Relaxed structures from a DFT study of a neutral Zn atom on Ga's site in clean GaP(001)-2×4 with mixed dimers

They can include metastable forms and reference structures, such as a clean host or a free molecule. Learned potentials proposed many of the starting structures, and made any amorphous part.

A slab (Ga81H24P82Zn, net moment 1 μB), relaxed in r2SCAN+rVV10 with the first 56 atoms held:
188
Lattice="15.3776 0 0 0 15.3776 0 0 0 27.5" pbc="T T F"
H 0.835 0 6
H 3.01 0 6
H 6.854 0 6
H 8.524 0 6
H 10.698 0 6
H 14.543 0 6
H 3.01 3.844 6
H 4.679 3.844 6
H 6.854 3.844 6
H 10.698 3.844 6
H 12.368 3.844 6
H 14.543 3.844 6
H 0.835 7.689 6
H 3.01 7.689 6
H 6.854 7.689 6
H 8.524 7.689 6
H 10.698 7.689 6
H 14.543 7.689 6
H 3.01 11.533 6
H 4.679 11.533 6
H 6.854 11.533 6
H 10.698 11.533 6
H 12.368 11.533 6
H 14.543 11.533 6
P 1.922 0 6.929
P 5.767 0 6.929
P 9.611 0 6.929
P 13.455 0 6.929
P 1.922 3.844 6.929
P 5.767 3.844 6.929
P 9.611 3.844 6.929
P 13.455 3.844 6.929
P 1.922 7.689 6.929
P 5.767 7.689 6.929
P 9.611 7.689 6.929
P 13.455 7.689 6.929
P 1.922 11.533 6.929
P 5.767 11.533 6.929
P 9.611 11.533 6.929
P 13.455 11.533 6.929
Ga 1.922 1.922 8.288
Ga 5.767 1.922 8.288
Ga 9.611 1.922 8.288
Ga 13.455 1.922 8.288
Ga 1.922 5.767 8.288
Ga 5.767 5.767 8.288
Ga 9.611 5.767 8.288
Ga 13.455 5.767 8.288
Ga 1.922 9.611 8.288
Ga 5.767 9.611 8.288
Ga 9.611 9.611 8.288
Ga 13.455 9.611 8.288
Ga 1.922 13.455 8.288
Ga 5.767 13.455 8.288
Ga 9.611 13.455 8.288
Ga 13.455 13.455 8.288
P 0.018 1.949 9.644
P 7.706 1.951 9.64
P 0.017 5.743 9.642
P 7.706 5.74 9.639
P 0.018 9.631 9.644
P 3.851 9.577 9.65
P 7.706 9.636 9.64
P 0.017 13.428 9.642
P 7.706 13.428 9.639
P 3.851 1.893 9.65
P 11.562 1.894 9.652
P 3.852 5.799 9.651
P 11.561 5.799 9.653
P 11.562 9.578 9.651
P 3.853 13.486 9.651
P 11.56 13.486 9.652
Ga 3.898 0.002 11.046
Ga 7.727 0 10.972
Ga 11.641 0.002 11.046
Ga 0.081 3.849 11.019
Ga 3.856 3.846 10.986
Ga 7.77 3.847 11.02
Ga 11.6 3.847 10.987
Ga 0.039 7.686 10.991
Ga 7.727 7.688 10.977
Ga 0.081 11.53 11.015
Ga 3.857 11.53 10.983
Ga 7.77 11.532 11.018
Ga 11.598 11.53 10.984
Ga 0.038 15.376 10.982
Ga 3.899 7.689 11.051
Ga 11.64 7.689 11.05
P 9.669 0.007 12.327
P 5.802 3.846 12.316
P 9.669 7.69 12.335
P 5.802 11.526 12.314
P 9.694 11.526 12.35
P 5.828 0.007 12.362
P 9.694 3.846 12.351
P 1.958 3.85 12.401
P 13.54 3.851 12.368
P 1.941 7.683 12.393
P 5.828 7.69 12.37
P 13.555 7.684 12.427
P 1.957 11.531 12.396
P 13.539 11.531 12.363
P 1.938 15.374 12.383
P 13.558 15.375 12.418
Ga 5.825 1.943 13.695
Ga 9.668 1.925 13.696
Ga 5.813 5.75 13.694
Ga 9.68 5.769 13.694
Ga 5.827 9.626 13.7
Ga 9.666 9.608 13.701
Ga 5.808 13.44 13.673
Ga 9.684 13.458 13.674
Ga 1.925 1.925 13.754
Ga 13.568 1.943 13.754
Ga 13.562 5.745 13.781
Ga 1.932 5.762 13.782
Ga 1.932 9.613 13.76
Ga 13.561 9.631 13.76
Ga 1.925 13.448 13.76
Ga 13.568 13.431 13.76
P 3.881 1.941 15.029
P 11.612 1.94 15.03
P 7.747 1.962 15.039
P 7.747 5.749 15.012
P 3.887 9.623 15.045
P 11.606 9.623 15.045
P 3.881 13.439 15.037
P 7.746 13.438 14.982
P 11.613 13.439 15.037
P 3.892 5.742 15.064
P 11.602 5.742 15.064
P 7.746 9.627 15.051
P 0.058 1.932 15.225
P 0.058 9.623 15.229
P 0.058 13.443 15.242
P 0.058 5.752 15.256
Ga 3.879 0.009 16.336
Ga 11.623 0.009 16.338
Ga 7.745 15.366 16.302
Ga 3.938 3.821 16.442
Ga 11.547 3.821 16.441
Ga 7.749 3.877 16.432
Ga 3.905 7.692 16.366
Ga 7.745 7.668 16.355
Ga 11.597 7.691 16.366
Ga 3.936 11.532 16.416
Ga 11.549 11.532 16.415
Ga 7.749 11.566 16.391
Ga 0.055 0.008 16.625
Ga 0.055 7.702 16.629
Ga 0.061 3.825 16.674
Ga 0.061 11.525 16.658
P 5.82 15.336 17.613
P 9.675 15.336 17.608
P 5.831 7.597 17.68
P 9.666 7.598 17.674
P 5.863 3.881 17.808
P 9.629 3.882 17.813
P 5.871 11.592 17.772
P 9.621 11.592 17.777
P 2.079 0.038 17.956
P 13.417 0.038 17.963
P 2.089 3.808 18.009
P 13.403 3.808 18.002
P 2.08 7.698 17.964
P 13.416 7.697 17.971
P 2.093 11.517 18.003
P 13.399 11.517 17.996
Ga 3.133 13.492 18.837
Ga 12.361 13.49 18.838
Ga 3.157 5.761 18.866
Ga 12.337 5.759 18.867
Ga 3.219 9.584 18.91
Ga 12.276 9.585 18.908
Ga 5.944 1.849 19.016
Ga 9.551 1.847 19.015
Ga 3.27 1.906 18.976
Ga 12.224 1.907 18.975
Ga 5.837 9.572 18.983
Ga 9.658 9.57 18.983
Ga 5.634 13.521 19.204
Ga 9.861 13.524 19.204
Ga 5.651 5.771 19.345
Ga 9.842 5.776 19.345
Ga 7.747 14.485 20.129
Zn 7.746 6.619 20.273
P 7.747 9.029 20.291
P 7.748 1.437 20.521

A slab (Ga81H24P82Zn, net moment 1 μB), relaxed in r2SCAN+rVV10 with the first 56 atoms held:
188
Lattice="15.3776 0 0 0 15.3776 0 0 0 27.5" pbc="T T F"
H 0.835 0 6
H 3.01 0 6
H 6.854 0 6
H 8.524 0 6
H 10.698 0 6
H 14.543 0 6
H 3.01 3.844 6
H 4.679 3.844 6
H 6.854 3.844 6
H 10.698 3.844 6
H 12.368 3.844 6
H 14.543 3.844 6
H 0.835 7.689 6
H 3.01 7.689 6
H 6.854 7.689 6
H 8.524 7.689 6
H 10.698 7.689 6
H 14.543 7.689 6
H 3.01 11.533 6
H 4.679 11.533 6
H 6.854 11.533 6
H 10.698 11.533 6
H 12.368 11.533 6
H 14.543 11.533 6
P 1.922 0 6.929
P 5.767 0 6.929
P 9.611 0 6.929
P 13.455 0 6.929
P 1.922 3.844 6.929
P 5.767 3.844 6.929
P 9.611 3.844 6.929
P 13.455 3.844 6.929
P 1.922 7.689 6.929
P 5.767 7.689 6.929
P 9.611 7.689 6.929
P 13.455 7.689 6.929
P 1.922 11.533 6.929
P 5.767 11.533 6.929
P 9.611 11.533 6.929
P 13.455 11.533 6.929
Ga 1.922 1.922 8.288
Ga 5.767 1.922 8.288
Ga 9.611 1.922 8.288
Ga 13.455 1.922 8.288
Ga 1.922 5.767 8.288
Ga 5.767 5.767 8.288
Ga 9.611 5.767 8.288
Ga 13.455 5.767 8.288
Ga 1.922 9.611 8.288
Ga 5.767 9.611 8.288
Ga 9.611 9.611 8.288
Ga 13.455 9.611 8.288
Ga 1.922 13.455 8.288
Ga 5.767 13.455 8.288
Ga 9.611 13.455 8.288
Ga 13.455 13.455 8.288
P 0.018 1.946 9.643
P 7.706 1.95 9.64
P 0.018 5.744 9.642
P 7.706 5.742 9.64
P 0.018 9.632 9.644
P 7.706 9.638 9.64
P 0.018 13.428 9.642
P 7.706 13.427 9.639
P 3.851 1.891 9.65
P 11.561 1.891 9.651
P 3.852 5.801 9.651
P 11.561 5.8 9.652
P 3.851 9.579 9.65
P 11.562 9.579 9.651
P 3.852 13.486 9.651
P 11.56 13.485 9.652
Ga 3.897 0 11.048
Ga 7.725 -0.001 10.974
Ga 11.64 0 11.046
Ga 0.084 3.847 11.014
Ga 3.857 3.846 10.982
Ga 7.769 3.847 11.017
Ga 11.599 3.845 10.982
Ga 0.041 7.687 10.992
Ga 7.726 7.689 10.978
Ga 0.083 11.53 11.017
Ga 3.856 11.532 10.985
Ga 7.767 11.532 11.02
Ga 11.598 11.53 10.986
Ga 0.039 15.374 10.984
Ga 3.899 7.691 11.051
Ga 11.64 7.691 11.051
P 9.667 0 12.328
P 5.802 3.847 12.313
P 9.694 3.845 12.347
P 9.668 7.694 12.336
P 5.8 11.53 12.316
P 5.827 0.002 12.365
P 13.541 3.843 12.358
P 1.96 3.851 12.397
P 1.944 7.687 12.396
P 5.827 7.695 12.371
P 13.556 7.685 12.426
P 1.958 11.532 12.401
P 9.693 11.527 12.351
P 13.54 11.531 12.363
P 1.939 15.375 12.386
P 13.556 15.372 12.418
Ga 5.821 1.942 13.689
Ga 9.67 1.922 13.688
Ga 5.81 5.753 13.689
Ga 9.68 5.769 13.687
Ga 5.822 9.632 13.706
Ga 9.66 9.611 13.706
Ga 5.806 13.438 13.687
Ga 9.676 13.454 13.684
Ga 1.927 1.929 13.753
Ga 13.569 1.941 13.75
Ga 13.568 5.737 13.764
Ga 1.939 5.762 13.776
Ga 1.937 9.616 13.77
Ga 13.567 9.632 13.762
Ga 13.563 13.429 13.765
Ga 1.927 13.45 13.767
P 3.881 1.946 15.029
P 11.613 1.929 15.024
P 7.747 1.955 15.027
P 11.611 5.73 15.046
P 7.745 5.756 15.005
P 11.608 9.626 15.04
P 3.879 13.436 15.047
P 7.744 13.427 15
P 11.607 13.429 15.043
P 3.895 5.752 15.067
P 3.89 9.634 15.057
P 7.74 9.646 15.056
P 0.057 1.935 15.223
P 0.06 5.747 15.241
P 0.06 9.625 15.235
P 0.053 13.447 15.241
Ga 3.875 0.012 16.336
Ga 11.619 0 16.34
Ga 7.724 7.682 16.341
Ga 11.623 7.681 16.334
Ga 7.74 15.365 16.302
Ga 3.94 3.829 16.436
Ga 11.556 3.812 16.425
Ga 7.748 3.873 16.402
Ga 3.899 7.704 16.378
Ga 3.938 11.535 16.45
Ga 11.536 11.524 16.43
Ga 7.718 11.566 16.44
Ga 0.055 0.012 16.624
Ga 0.081 7.688 16.616
Ga 0.07 3.831 16.666
Ga 0.075 11.534 16.665
P 9.678 7.619 17.614
P 9.671 15.325 17.609
P 5.817 15.354 17.611
P 5.83 7.648 17.688
P 9.625 3.847 17.785
P 5.878 3.864 17.797
P 5.85 11.587 17.824
P 9.614 11.561 17.807
P 2.074 0.046 17.955
P 13.413 0.03 17.963
P 2.097 3.81 18.012
P 13.405 3.797 17.998
P 2.078 7.729 17.963
P 13.432 7.7 17.951
P 2.083 11.511 18.01
P 13.4 11.52 17.994
Ga 3.113 5.792 18.837
Ga 12.38 5.765 18.827
Ga 3.109 13.486 18.836
Ga 12.348 13.483 18.85
Ga 12.293 9.586 18.902
Ga 5.946 1.847 19.026
Ga 9.549 1.828 19.024
Ga 3.274 1.9 18.977
Ga 12.218 1.893 18.972
Ga 9.699 9.523 19.024
Ga 3.268 9.602 19.019
Zn 5.912 9.591 19.031
Ga 5.616 5.794 19.215
Ga 9.887 5.778 19.191
Ga 5.613 13.534 19.184
Ga 9.843 13.512 19.212
Ga 7.768 6.66 20.123
Ga 7.721 14.48 20.132
P 7.805 9.02 20.326
P 7.748 1.435 20.53

A slab (Ga81H24P82Zn, net moment 1 μB), relaxed in r2SCAN+rVV10 with the first 56 atoms held:
188
Lattice="15.3776 0 0 0 15.3776 0 0 0 27.5" pbc="T T F"
H 0.835 0 6
H 3.01 0 6
H 6.854 0 6
H 8.524 0 6
H 10.698 0 6
H 14.543 0 6
H 3.01 3.844 6
H 4.679 3.844 6
H 6.854 3.844 6
H 10.698 3.844 6
H 12.368 3.844 6
H 14.543 3.844 6
H 0.835 7.689 6
H 3.01 7.689 6
H 6.854 7.689 6
H 8.524 7.689 6
H 10.698 7.689 6
H 14.543 7.689 6
H 3.01 11.533 6
H 4.679 11.533 6
H 6.854 11.533 6
H 10.698 11.533 6
H 12.368 11.533 6
H 14.543 11.533 6
P 1.922 0 6.929
P 5.767 0 6.929
P 9.611 0 6.929
P 13.455 0 6.929
P 1.922 3.844 6.929
P 5.767 3.844 6.929
P 9.611 3.844 6.929
P 13.455 3.844 6.929
P 1.922 7.689 6.929
P 5.767 7.689 6.929
P 9.611 7.689 6.929
P 13.455 7.689 6.929
P 1.922 11.533 6.929
P 5.767 11.533 6.929
P 9.611 11.533 6.929
P 13.455 11.533 6.929
Ga 1.922 1.922 8.288
Ga 5.767 1.922 8.288
Ga 9.611 1.922 8.288
Ga 13.455 1.922 8.288
Ga 1.922 5.767 8.288
Ga 5.767 5.767 8.288
Ga 9.611 5.767 8.288
Ga 13.455 5.767 8.288
Ga 1.922 9.611 8.288
Ga 5.767 9.611 8.288
Ga 9.611 9.611 8.288
Ga 13.455 9.611 8.288
Ga 1.922 13.455 8.288
Ga 5.767 13.455 8.288
Ga 9.611 13.455 8.288
Ga 13.455 13.455 8.288
P 0.018 1.947 9.646
P 7.706 1.951 9.64
P 0.018 5.743 9.644
P 7.706 5.74 9.639
P 0.018 9.631 9.646
P 7.706 9.637 9.64
P 0.019 13.429 9.644
P 7.705 13.428 9.639
P 3.851 13.487 9.65
P 11.562 13.488 9.649
P 3.85 1.892 9.65
P 11.562 1.894 9.651
P 3.852 5.799 9.651
P 11.561 5.799 9.652
P 3.85 9.578 9.65
P 11.562 9.579 9.651
Ga 3.894 0.001 11.046
Ga 7.725 0 10.973
Ga 11.644 0.001 11.043
Ga 0.084 3.847 11.019
Ga 3.853 3.846 10.985
Ga 7.768 3.847 11.019
Ga 11.602 3.847 10.985
Ga 0.042 7.685 10.994
Ga 7.726 7.688 10.977
Ga 11.644 7.69 11.049
Ga 0.085 11.529 11.018
Ga 3.853 11.532 10.982
Ga 7.768 11.533 11.018
Ga 11.603 11.533 10.979
Ga 0.04 15.376 10.987
Ga 3.895 7.689 11.051
P 9.672 0.003 12.322
P 5.798 3.845 12.314
P 9.695 3.847 12.347
P 9.67 7.692 12.331
P 5.797 11.53 12.31
P 9.698 11.534 12.341
P 5.823 0.004 12.362
P 13.541 3.85 12.366
P 1.958 3.85 12.405
P 1.943 7.681 12.401
P 5.825 7.69 12.368
P 13.557 7.685 12.429
P 1.96 11.527 12.404
P 13.541 11.536 12.362
P 1.939 15.373 12.391
P 13.556 15.375 12.422
Ga 5.813 1.941 13.691
Ga 9.67 1.922 13.684
Ga 5.804 5.749 13.689
Ga 9.68 5.77 13.687
Ga 5.816 9.63 13.694
Ga 9.673 9.616 13.686
Ga 5.804 13.438 13.678
Ga 9.687 13.459 13.676
Ga 1.927 1.927 13.761
Ga 13.566 1.945 13.755
Ga 13.571 5.743 13.779
Ga 1.934 5.759 13.791
Ga 1.937 9.609 13.774
Ga 13.57 9.636 13.757
Ga 1.927 13.445 13.77
Ga 13.566 13.432 13.768
P 3.88 1.944 15.043
P 7.746 1.947 15.016
P 11.607 1.941 15.03
P 7.742 5.748 15
P 11.611 9.633 15.035
P 7.747 9.655 15.02
P 3.882 13.427 15.048
P 7.746 13.44 14.98
P 11.61 13.437 15.046
P 3.893 5.737 15.076
P 11.607 5.743 15.056
P 3.894 9.608 15.064
P 0.053 1.934 15.228
P 0.057 9.629 15.233
P 0.056 13.444 15.249
P 0.058 5.756 15.264
Ga 3.879 0.003 16.34
Ga 11.618 0.01 16.342
Ga 7.74 7.694 16.295
Ga 11.631 7.698 16.342
Ga 7.74 15.366 16.301
Ga 11.545 3.826 16.434
Ga 7.728 3.858 16.392
Ga 3.896 7.67 16.396
Ga 3.937 11.519 16.437
Ga 11.552 11.527 16.429
Ga 7.748 11.573 16.394
Ga 3.932 3.826 16.465
Ga 0.055 0.012 16.629
Ga 0.076 7.711 16.64
Ga 0.072 3.825 16.677
Ga 0.065 11.528 16.673
P 9.668 7.679 17.605
P 5.82 15.324 17.615
P 9.669 15.341 17.61
P 5.868 7.693 17.672
P 5.887 3.835 17.807
P 9.598 3.857 17.786
P 5.879 11.591 17.788
P 9.616 11.586 17.786
P 2.078 0.036 17.96
P 13.411 0.043 17.967
P 2.078 3.819 18.027
P 13.394 3.803 18.006
P 2.076 7.709 17.988
P 13.42 7.739 17.973
P 2.096 11.505 18.018
P 13.397 11.512 18.007
Ga 12.389 5.789 18.818
Ga 3.127 13.483 18.838
Ga 12.359 13.486 18.838
Ga 5.926 1.822 19.031
Ga 9.541 1.837 19.037
Ga 3.259 1.91 18.969
Ga 12.208 1.902 18.976
Ga 3.123 5.776 18.959
Zn 5.611 5.794 19.041
Ga 3.261 9.587 18.971
Ga 5.929 9.597 19.044
Ga 9.564 9.574 19.024
Ga 12.221 9.608 18.971
Ga 9.881 5.815 19.123
Ga 5.629 13.518 19.206
Ga 9.856 13.524 19.203
Ga 7.793 6.921 20.056
Ga 7.741 14.475 20.139
P 7.735 1.428 20.538
P 7.758 9.233 20.54

A slab (Ga81H24P82Zn, net moment 1 μB), relaxed in r2SCAN+rVV10 with the first 56 atoms held:
188
Lattice="15.3776 0 0 0 15.3776 0 0 0 27.5" pbc="T T F"
H 0.835 0 6
H 3.01 0 6
H 6.854 0 6
H 8.524 0 6
H 10.698 0 6
H 14.543 0 6
H 3.01 3.844 6
H 4.679 3.844 6
H 6.854 3.844 6
H 10.698 3.844 6
H 12.368 3.844 6
H 14.543 3.844 6
H 0.835 7.689 6
H 3.01 7.689 6
H 6.854 7.689 6
H 8.524 7.689 6
H 10.698 7.689 6
H 14.543 7.689 6
H 3.01 11.533 6
H 4.679 11.533 6
H 6.854 11.533 6
H 10.698 11.533 6
H 12.368 11.533 6
H 14.543 11.533 6
P 1.922 0 6.929
P 5.767 0 6.929
P 9.611 0 6.929
P 13.455 0 6.929
P 1.922 3.844 6.929
P 5.767 3.844 6.929
P 9.611 3.844 6.929
P 13.455 3.844 6.929
P 1.922 7.689 6.929
P 5.767 7.689 6.929
P 9.611 7.689 6.929
P 13.455 7.689 6.929
P 1.922 11.533 6.929
P 5.767 11.533 6.929
P 9.611 11.533 6.929
P 13.455 11.533 6.929
Ga 1.922 1.922 8.288
Ga 5.767 1.922 8.288
Ga 9.611 1.922 8.288
Ga 13.455 1.922 8.288
Ga 1.922 5.767 8.288
Ga 5.767 5.767 8.288
Ga 9.611 5.767 8.288
Ga 13.455 5.767 8.288
Ga 1.922 9.611 8.288
Ga 5.767 9.611 8.288
Ga 9.611 9.611 8.288
Ga 13.455 9.611 8.288
Ga 1.922 13.455 8.288
Ga 5.767 13.455 8.288
Ga 9.611 13.455 8.288
Ga 13.455 13.455 8.288
P 0.017 1.945 9.645
P 3.85 1.891 9.65
P 7.706 1.95 9.64
P 0.017 5.742 9.643
P 7.706 5.74 9.638
P 0.017 9.632 9.645
P 7.706 9.637 9.64
P 0.017 13.43 9.642
P 7.707 13.429 9.637
P 3.852 13.488 9.65
P 11.563 1.894 9.652
P 3.851 5.799 9.651
P 11.562 5.799 9.653
P 3.85 9.578 9.65
P 11.563 9.578 9.652
P 11.561 13.488 9.652
Ga 3.895 0.001 11.048
Ga 7.729 -0.001 10.973
Ga 11.643 0.003 11.048
Ga 0.081 3.845 11.018
Ga 3.852 3.845 10.984
Ga 7.769 3.847 11.017
Ga 11.603 3.847 10.987
Ga 0.039 7.685 10.993
Ga 7.726 7.687 10.976
Ga 0.081 11.532 11.015
Ga 3.854 11.533 10.981
Ga 7.772 11.534 11.014
Ga 11.603 11.533 10.982
Ga 0.039 15.375 10.989
Ga 3.894 7.689 11.051
Ga 11.645 7.688 11.052
P 9.67 0.006 12.33
P 5.799 3.844 12.31
P 9.695 3.845 12.348
P 9.67 7.692 12.331
P 5.802 11.533 12.304
P 9.698 11.533 12.345
P 5.828 0.002 12.36
P 1.955 3.847 12.401
P 13.542 3.85 12.371
P 1.939 7.682 12.397
P 5.826 7.691 12.366
P 13.558 7.682 12.434
P 1.956 11.533 12.397
P 13.541 11.534 12.365
P 1.94 15.371 12.392
P 13.555 15.374 12.426
Ga 5.82 1.94 13.685
Ga 9.67 1.927 13.693
Ga 5.799 5.748 13.685
Ga 9.684 5.768 13.685
Ga 5.823 9.635 13.685
Ga 9.674 9.614 13.691
Ga 5.808 13.437 13.677
Ga 9.688 13.458 13.68
Ga 1.927 1.926 13.759
Ga 13.566 1.945 13.759
Ga 13.574 5.741 13.79
Ga 1.925 5.756 13.783
Ga 1.931 9.617 13.762
Ga 13.57 9.634 13.762
Ga 1.928 13.444 13.772
Ga 13.565 13.429 13.773
P 3.888 1.937 15.03
P 11.607 1.942 15.037
P 7.741 1.958 15.029
P 7.74 5.749 14.993
P 3.893 9.629 15.031
P 11.61 9.631 15.038
P 7.747 9.651 15.025
P 3.887 13.426 15.048
P 7.748 13.438 14.984
P 3.882 5.739 15.061
P 11.606 5.742 15.059
P 11.609 13.431 15.053
P 0.056 1.932 15.232
P 0.061 9.627 15.236
P 0.065 5.754 15.279
P 0.057 13.442 15.252
Ga 3.884 0.003 16.336
Ga 11.62 0.007 16.345
Ga 3.875 7.698 16.346
Ga 7.742 7.685 16.299
Ga 11.623 7.697 16.347
Ga 7.743 15.367 16.301
Ga 3.917 3.82 16.441
Ga 11.542 3.828 16.44
Ga 7.738 3.879 16.404
Ga 3.943 11.515 16.435
Ga 11.548 11.52 16.439
Ga 7.751 11.57 16.4
Ga 0.054 0.008 16.632
Ga 0.072 3.817 16.693
Ga 0.077 7.714 16.654
Ga 0.063 11.526 16.677
P 5.819 7.647 17.623
P 9.664 7.66 17.611
P 5.825 15.334 17.614
P 9.67 15.337 17.612
P 5.857 3.869 17.805
P 9.6 3.871 17.804
P 5.885 11.566 17.794
P 9.613 11.571 17.801
P 2.083 0.018 17.958
P 13.412 0.039 17.973
P 2.108 3.744 18.021
P 13.391 3.806 18.014
P 13.415 7.733 17.976
P 2.107 7.781 17.969
P 2.1 11.511 18.016
P 13.395 11.504 18.014
Zn 2.948 5.774 18.729
Ga 12.372 5.789 18.83
Ga 3.136 13.475 18.834
Ga 12.36 13.48 18.839
Ga 5.925 1.836 19.035
Ga 9.538 1.838 19.032
Ga 3.273 1.863 18.973
Ga 12.208 1.9 18.983
Ga 5.934 9.54 19.029
Ga 9.549 9.546 19.03
Ga 3.282 9.619 18.979
Ga 12.215 9.597 18.982
Ga 5.664 5.822 19.199
Ga 9.861 5.829 19.174
Ga 5.634 13.511 19.204
Ga 9.857 13.519 19.21
Ga 7.764 6.837 20.147
Ga 7.742 14.478 20.139
P 7.737 1.435 20.536
P 7.747 9.163 20.542

A slab (Ga81H24P82Zn, net moment 1 μB), relaxed in r2SCAN+rVV10 with the first 56 atoms held:
188
Lattice="15.3776 0 0 0 15.3776 0 0 0 27.5" pbc="T T F"
H 0.835 0 6
H 3.01 0 6
H 6.854 0 6
H 8.524 0 6
H 10.698 0 6
H 14.543 0 6
H 3.01 3.844 6
H 4.679 3.844 6
H 6.854 3.844 6
H 10.698 3.844 6
H 12.368 3.844 6
H 14.543 3.844 6
H 0.835 7.689 6
H 3.01 7.689 6
H 6.854 7.689 6
H 8.524 7.689 6
H 10.698 7.689 6
H 14.543 7.689 6
H 3.01 11.533 6
H 4.679 11.533 6
H 6.854 11.533 6
H 10.698 11.533 6
H 12.368 11.533 6
H 14.543 11.533 6
P 1.922 0 6.929
P 5.767 0 6.929
P 9.611 0 6.929
P 13.455 0 6.929
P 1.922 3.844 6.929
P 5.767 3.844 6.929
P 9.611 3.844 6.929
P 13.455 3.844 6.929
P 1.922 7.689 6.929
P 5.767 7.689 6.929
P 9.611 7.689 6.929
P 13.455 7.689 6.929
P 1.922 11.533 6.929
P 5.767 11.533 6.929
P 9.611 11.533 6.929
P 13.455 11.533 6.929
Ga 1.922 1.922 8.288
Ga 5.767 1.922 8.288
Ga 9.611 1.922 8.288
Ga 13.455 1.922 8.288
Ga 1.922 5.767 8.288
Ga 5.767 5.767 8.288
Ga 9.611 5.767 8.288
Ga 13.455 5.767 8.288
Ga 1.922 9.611 8.288
Ga 5.767 9.611 8.288
Ga 9.611 9.611 8.288
Ga 13.455 9.611 8.288
Ga 1.922 13.455 8.288
Ga 5.767 13.455 8.288
Ga 9.611 13.455 8.288
Ga 13.455 13.455 8.288
P 0.018 1.943 9.644
P 7.706 1.95 9.639
P 0.017 5.742 9.642
P 7.706 5.741 9.64
P 0.018 9.631 9.644
P 7.706 9.636 9.64
P 0.018 13.429 9.642
P 7.706 13.428 9.639
P 3.851 13.487 9.649
P 3.851 1.892 9.651
P 11.563 1.892 9.651
P 3.852 5.8 9.652
P 11.561 5.8 9.653
P 3.851 9.577 9.651
P 11.562 9.578 9.652
P 11.562 13.487 9.65
Ga 3.896 0.001 11.047
Ga 7.726 0 10.972
Ga 11.64 0.001 11.046
Ga 0.08 3.845 11.014
Ga 3.857 3.846 10.985
Ga 7.769 3.847 11.02
Ga 11.599 3.846 10.985
Ga 0.038 7.684 10.991
Ga 7.727 7.687 10.983
Ga 0.08 11.53 11.014
Ga 3.856 11.532 10.981
Ga 7.769 11.533 11.018
Ga 11.599 11.533 10.982
Ga 0.038 15.373 10.987
Ga 3.904 7.689 11.056
Ga 11.633 7.69 11.055
P 9.668 0.004 12.328
P 5.801 3.848 12.315
P 9.695 3.846 12.349
P 9.665 7.692 12.342
P 5.798 11.531 12.308
P 9.697 11.53 12.344
P 5.826 0.005 12.363
P 1.956 3.844 12.397
P 13.541 3.845 12.363
P 1.94 7.681 12.393
P 5.83 7.693 12.377
P 13.554 7.682 12.426
P 1.956 11.531 12.395
P 13.54 11.531 12.362
P 1.939 15.371 12.389
P 13.555 15.372 12.422
Ga 5.823 1.945 13.69
Ga 9.668 1.926 13.69
Ga 5.829 5.751 13.703
Ga 9.663 5.767 13.703
Ga 5.843 9.636 13.706
Ga 9.647 9.617 13.707
Ga 5.808 13.436 13.676
Ga 9.682 13.454 13.676
Ga 1.926 1.925 13.756
Ga 13.565 1.943 13.755
Ga 13.561 5.739 13.774
Ga 1.931 5.755 13.774
Ga 1.93 9.613 13.759
Ga 13.56 9.631 13.759
Ga 1.928 13.443 13.767
Ga 13.562 13.427 13.767
P 3.883 1.939 15.031
P 11.608 1.937 15.031
P 7.745 1.953 15.032
P 7.746 5.754 15.024
P 3.887 9.622 15.034
P 11.604 9.62 15.035
P 3.885 13.429 15.045
P 7.745 13.445 14.989
P 11.606 13.428 15.045
P 3.888 5.739 15.054
P 11.604 5.737 15.054
P 7.744 9.638 15.051
P 0.056 1.931 15.228
P 0.056 9.621 15.231
P 0.057 13.442 15.244
P 0.058 5.748 15.251
Ga 3.88 0.005 16.336
Ga 11.62 0.003 16.337
Zn 7.744 7.691 16.316
Ga 7.743 15.368 16.303
Ga 3.938 3.825 16.436
Ga 11.546 3.824 16.434
Ga 7.749 3.881 16.396
Ga 3.867 7.691 16.354
Ga 11.633 7.689 16.355
Ga 3.937 11.514 16.424
Ga 11.545 11.513 16.423
Ga 7.748 11.557 16.378
Ga 0.054 0.007 16.627
Ga 0.055 7.694 16.627
Ga 0.06 3.829 16.672
Ga 0.059 11.524 16.663
P 5.81 7.612 17.601
P 9.684 7.612 17.595
P 5.82 15.329 17.615
P 9.673 15.329 17.609
P 5.875 3.864 17.796
P 9.616 3.864 17.802
P 5.876 11.565 17.785
P 9.614 11.565 17.79
P 2.08 0.035 17.956
P 13.413 0.033 17.963
P 2.093 3.803 18.01
P 13.397 3.802 18.003
P 2.067 7.711 17.962
P 13.427 7.71 17.968
P 2.095 11.506 18.002
P 13.394 11.505 17.994
Ga 3.121 5.777 18.846
Ga 12.371 5.774 18.846
Ga 3.13 13.479 18.829
Ga 12.361 13.476 18.83
Ga 3.253 9.581 18.943
Ga 12.239 9.581 18.941
Ga 5.943 1.839 19.022
Ga 9.55 1.835 19.022
Ga 3.274 1.897 18.975
Ga 12.219 1.897 18.974
Ga 5.932 9.515 18.969
Ga 9.56 9.512 18.968
Ga 5.62 5.818 19.197
Ga 9.871 5.821 19.196
Ga 5.632 13.506 19.201
Ga 9.859 13.508 19.202
Ga 7.745 6.755 20.102
Ga 7.746 14.47 20.128
P 7.746 9.099 20.44
P 7.747 1.426 20.524
